Relaxed structures: K2CrH5

In K2CrH5, every Cr atom was replaced by Ti or Mn. Each began in the structure of K2CrH5, and the atoms and the lattice relaxed within its symmetry.

K2CrH5 (P4/mmm), spin-polarized, relaxed in PBEsol (our DFT code):
{"group": "P4/mmm", "cell": {"a": 5.946, "c": 3.519}, "sites": [["Cr", "1a", 0, 0, 0], ["H", "1b", 0, 0, 0.5], ["H", "4j", 0.2048, 0.2048, 0], ["K", "2e", 0, 0.5, 0.5]]}

K2CrH5 (P4/mmm), spin-polarized, relaxed in r2SCAN (VASP):
{"group": "P4/mmm", "cell": {"a": 5.983, "c": 3.557}, "sites": [["Cr", "1a", 0, 0, 0], ["H", "1b", 0, 0, 0.5], ["H", "4j", 0.2047, 0.2047, 0], ["K", "2e", 0, 0.5, 0.5]]}

K2TiH5 (P4/mmm), spin-polarized, unstable to distortion according to a learned potential, relaxed in r2SCAN (VASP):
{"group": "P4/mmm", "cell": {"a": 6.162, "c": 3.699}, "sites": [["H", "1b", 0, 0, 0.5], ["H", "4j", 0.2139, 0.2139, 0], ["K", "2e", 0, 0.5, 0.5], ["Ti", "1a", 0, 0, 0]]}

K2MnH5 (P4/mmm), spin-polarized, not the ground state, relaxed in r2SCAN (VASP) (doubtful: it relaxed to a cell whose proportions differ from the given one's by over 8%):
{"group": "P4/mmm", "cell": {"a": 5.757, "c": 3.887}, "sites": [["H", "1b", 0, 0, 0.5], ["H", "4j", 0.2078, 0.2078, 0], ["K", "2e", 0, 0.5, 0.5], ["Mn", "1a", 0, 0, 0]]}

K2TiH5 (P4/mmm), held on the lattice of K2CrH5, relaxed in PBEsol (our DFT code):
{"group": "P4/mmm", "cell": {"a": 5.946, "c": 3.519}, "sites": [["H", "1b", 0, 0, 0.5], ["H", "4j", 0.2199, 0.2199, 0], ["K", "2e", 0, 0.5, 0.5], ["Ti", "1a", 0, 0, 0]]}

K2TiH5 (P4/mmm), held on the lattice of K2CrH5, relaxed in r2SCAN (VASP):
{"group": "P4/mmm", "cell": {"a": 5.983, "c": 3.557}, "sites": [["H", "1b", 0, 0, 0.5], ["H", "4j", 0.2185, 0.2185, 0], ["K", "2e", 0, 0.5, 0.5], ["Ti", "1a", 0, 0, 0]]}
